Relaxed point defects in Ga2AsP (P-4m2)

Each is one defect in a periodic cell, named by the atoms that it adds and removes. Nearby atoms may have rearranged, and its site needn't be the most stable one. Unless it was free, the lattice is the bulk crystal's, which may come from another functional.

One interstitial Se atom (As12Ga24P12Se, charge -2), loosely relaxed in r2SCAN:
49
Lattice="-3.9287 -7.8574 -5.559 3.9287 -7.8574 5.559 -7.8574 3.9287 5.559" pbc="T T T"
Se -3.138 -7.833 -4.082
P -5.905 -5.819 -2.673
P -1.753 -10.057 -2.453
P -1.792 -5.547 -2.497
Ga -2.03 -7.797 -1.623
Ga -1.915 -12.042 -1.358
Ga -5.863 -7.828 -1.396
Ga -5.976 -3.865 -1.322
Ga -1.901 -3.582 -1.317
As -0.1 -7.895 -0.057
As -3.905 -11.821 0.019
As -7.848 -7.824 0.008
As -3.876 -7.817 -0.009
As -3.931 -3.881 0.042
As -7.971 -3.879 0.079
As 0.031 -3.838 0.111
Ga -0.115 -9.906 1.319
Ga -0.08 -5.916 1.334
Ga -3.901 -9.788 1.391
Ga -7.893 -5.908 1.502
Ga -3.924 -5.881 1.456
Ga -7.891 -1.874 1.503
Ga -3.92 -1.938 1.482
Ga 0.122 -13.448 1.881
Ga 0.146 -2.228 1.907
P 1.844 -9.767 2.628
P -5.878 -9.758 2.688
P -1.994 -9.834 2.78
P -5.891 -5.874 2.797
P -1.96 -5.891 2.783
P -5.893 -1.921 2.821
P -1.988 -1.986 2.889
Ga -5.846 -11.753 3.911
Ga 1.867 -7.8 3.868
Ga -5.865 -7.861 4.116
Ga -1.932 -7.857 4.117
Ga -5.931 -3.912 4.148
Ga -5.893 0.064 4.144
Ga -1.986 -3.967 4.18
As 0.079 -7.88 5.508
As -7.818 -8.028 5.581
As -3.899 -7.822 5.557
As -3.956 -3.936 5.588
Ga 0.097 -5.956 6.957
Ga -3.947 -1.95 6.973
Ga -3.924 -5.865 7.067
P -1.845 -5.936 8.233
P -5.967 -1.965 8.2
As -3.977 -4.664 10.263

One interstitial Se atom (As12Ga24P12Se), loosely relaxed in r2SCAN:
49
Lattice="-3.9287 -7.8574 -5.559 3.9287 -7.8574 5.559 -7.8574 3.9287 5.559" pbc="T T T"
Se -2.34 -8.38 -2.974
P -5.875 -5.877 -2.811
P -1.984 -5.636 -2.777
Ga -5.752 -7.885 -1.566
Ga -2.037 -3.739 -1.497
Ga -1.937 -11.88 -1.367
Ga -5.916 -3.932 -1.426
Ga -1.937 -7.254 -1.001
As -3.918 -11.736 0.005
As -7.883 -3.968 0.019
As -3.942 -3.888 0
As -3.984 -7.742 0.134
Ga -0.096 -2.099 1.206
Ga -7.714 -6.065 1.286
Ga 0.003 -13.766 1.406
Ga -0.035 -9.823 1.433
Ga -7.876 -1.97 1.449
Ga -3.925 -1.928 1.412
Ga -3.905 -9.777 1.456
Ga -3.969 -5.792 1.531
Ga 0.021 -5.834 1.461
P -9.753 -6.621 2.316
P -5.885 -1.953 2.74
P -1.919 -1.995 2.698
P -5.886 -9.805 2.769
P -1.962 -9.813 2.802
P -5.924 -5.854 2.825
P -1.951 -5.864 2.787
Ga 1.944 -7.82 4.037
Ga -5.905 -11.779 4.1
Ga -5.883 -7.843 4.113
Ga -1.958 -7.835 4.12
Ga -5.901 -3.875 4.111
Ga -1.941 -3.903 4.104
Ga -5.857 0.003 4.068
As -7.904 -0.096 5.379
As -3.8 -0.116 5.385
As 0.015 -7.82 5.534
As -3.912 -3.935 5.528
As -3.922 -7.866 5.55
As -7.834 -7.849 5.562
As -7.782 -3.88 5.645
Ga -3.918 -5.892 6.966
Ga 0.007 -5.866 6.979
Ga -3.905 -1.972 6.957
P -1.957 -5.878 8.317
P -5.906 -5.795 8.271
P -5.868 -1.957 8.317
As -3.983 -3.932 11.022

One interstitial Se atom (As12Ga24P12Se, charge +2), loosely relaxed in r2SCAN:
49
Lattice="-3.9287 -7.8574 -5.559 3.9287 -7.8574 5.559 -7.8574 3.9287 5.559" pbc="T T T"
P -2.007 -5.863 -2.74
P -5.97 -5.808 -2.745
Ga -2.044 -3.848 -1.468
Ga -2 -7.816 -1.401
Ga -5.933 -3.847 -1.44
Ga -1.894 -11.851 -1.348
Ga -6.034 -7.694 -1.276
As -0.117 -15.428 -0.135
As -3.918 -11.738 -0.012
As -3.965 -7.84 0.028
As -3.955 -3.914 -0.016
As -7.952 -7.807 0.134
As -7.842 -3.904 0.065
Ga 0.892 -2.499 1.337
Ga -4.12 -1.943 1.337
Ga -0.029 -9.755 1.441
Ga -3.84 -5.866 1.431
Ga 0.053 -5.927 1.438
Ga -0.045 -13.577 1.519
Ga -3.933 -9.802 1.462
Ga -7.604 -5.839 1.497
Ga -7.926 -1.926 1.468
Se -0.619 -0.817 2.001
P -5.884 -9.848 2.85
P -1.973 -9.765 2.788
P -5.717 -5.907 2.83
P -1.902 -5.867 2.752
P -5.959 -2.005 2.763
P -9.416 -5.92 2.968
P -2.398 -1.882 2.951
Ga 1.821 -7.842 4.046
Ga -5.847 -0.053 4.044
Ga -1.993 -7.81 4.106
Ga -5.866 -3.936 4.131
Ga -1.939 -3.946 4.106
Ga -5.83 -11.864 4.154
Ga -5.847 -7.865 4.153
As -7.845 -0.13 5.423
As -7.844 -3.914 5.547
As -7.801 -7.782 5.599
As -3.914 -7.838 5.592
As -0.052 -7.807 5.556
As -3.899 -3.888 5.562
Ga -3.925 -5.863 6.988
Ga -0.031 -5.841 6.987
Ga -3.887 -1.966 7.042
P -5.907 -5.852 8.304
P -1.974 -5.911 8.344
P -5.868 -1.941 8.337

One interstitial Se atom (As12Ga24P12Se, charge -1, atomic moments summing to 0.6 μB), relaxed in r2SCAN:
49
Lattice="-3.9287 -7.8574 -5.559 3.9287 -7.8574 5.559 -7.8574 3.9287 5.559" pbc="T T T"
Se -3.913 -7.871 -2.792
P -6.057 -5.721 -2.781
Ga -1.914 -11.88 -1.445
Ga -1.952 -7.938 -1.364
Ga -5.906 -7.769 -1.398
Ga -5.965 -3.866 -1.395
Ga -1.994 -3.905 -1.429
As -3.904 -11.719 -0.014
As -3.956 -3.953 0.009
As -7.919 -3.939 0.027
As 0.022 -7.859 0.053
As -3.928 -7.823 0.231
Ga -0.076 -13.735 1.38
Ga -0.026 -9.844 1.441
Ga -7.783 -5.94 1.439
Ga 0 -5.868 1.43
Ga -7.862 -1.961 1.433
Ga -3.946 -1.971 1.401
Ga 0.089 -1.985 1.356
Ga -3.905 -9.805 1.524
Ga -3.888 -5.849 1.557
P 1.926 -9.861 2.742
P -5.888 -9.824 2.771
P -1.941 -9.795 2.828
P -9.665 -6.066 2.784
P -5.865 -5.867 2.822
P -1.906 -5.856 2.822
P -5.893 -1.975 2.769
P -2.029 -2.023 2.771
P -9.765 -1.899 2.807
Ga -5.902 -11.805 4.022
Ga 1.933 -7.892 4
Ga -5.87 -7.861 4.105
Ga -1.922 -7.825 4.125
Ga -5.901 -3.911 4.146
Ga -1.954 -3.909 4.145
Ga -5.899 -0.01 4.083
As -3.906 -7.869 5.536
As -7.833 -7.849 5.545
As 0.039 -7.838 5.549
As -7.862 -0.028 5.512
As -3.953 -0.021 5.549
As -3.927 -3.941 5.57
Ga -0.064 -5.828 6.946
Ga -3.969 -5.918 6.98
Ga -3.926 -1.977 6.995
P -1.996 -5.923 8.287
P -5.903 -1.992 8.304
As -3.949 -3.934 10.88

One interstitial Se atom (As12Ga24P12Se, charge +1, atomic moments summing to 0.5 μB), loosely relaxed in r2SCAN:
49
Lattice="-3.9287 -7.8574 -5.559 3.9287 -7.8574 5.559 -7.8574 3.9287 5.559" pbc="T T T"
P -5.892 -5.681 -2.807
P -2.016 -5.846 -2.749
Ga -1.895 -11.777 -1.451
Ga -5.875 -3.793 -1.46
Ga -1.906 -7.81 -1.447
Ga -1.95 -3.881 -1.402
Ga -5.788 -7.413 -1.253
As -3.857 -11.749 -0.002
As -3.82 -7.79 0.046
As -7.814 -3.905 -0.012
As -3.928 -3.946 -0.009
Ga 0.57 -1.896 1.184
Ga 0.015 -13.681 1.422
Ga -3.88 -9.777 1.421
Ga 0.033 -9.784 1.442
Ga -7.692 -5.883 1.407
Ga -7.992 -1.951 1.419
Ga -4.305 -2.012 1.362
Ga -3.827 -5.854 1.493
Ga 0.09 -5.868 1.476
Se -1.356 -0.959 2.299
P -5.82 -9.759 2.73
P 1.968 -9.818 2.816
P -1.925 -9.749 2.77
P -9.577 -5.868 2.804
P -5.788 -5.869 2.784
P -1.873 -5.943 2.807
P -6.114 -1.964 2.794
P -2.764 -2.404 3.093
Ga -5.764 -11.724 4.004
Ga -1.91 -7.858 4.148
Ga 2.03 -7.867 4.142
Ga -5.84 -7.827 4.109
Ga -5.896 -3.922 4.132
Ga -5.876 0.01 4.076
Ga -1.954 -4.187 4.308
As -7.684 -11.671 5.431
As -3.892 -0.014 5.522
As -3.901 -7.853 5.563
As 0.052 -7.866 5.595
As -7.803 -7.805 5.551
As -3.966 -3.99 5.644
As -7.827 -3.889 5.585
As -7.802 0.013 5.572
Ga -3.948 -5.938 7.047
Ga 0.011 -5.871 6.983
Ga -3.865 -1.974 6.99
P -1.944 -5.876 8.317
P -5.813 -1.958 8.362
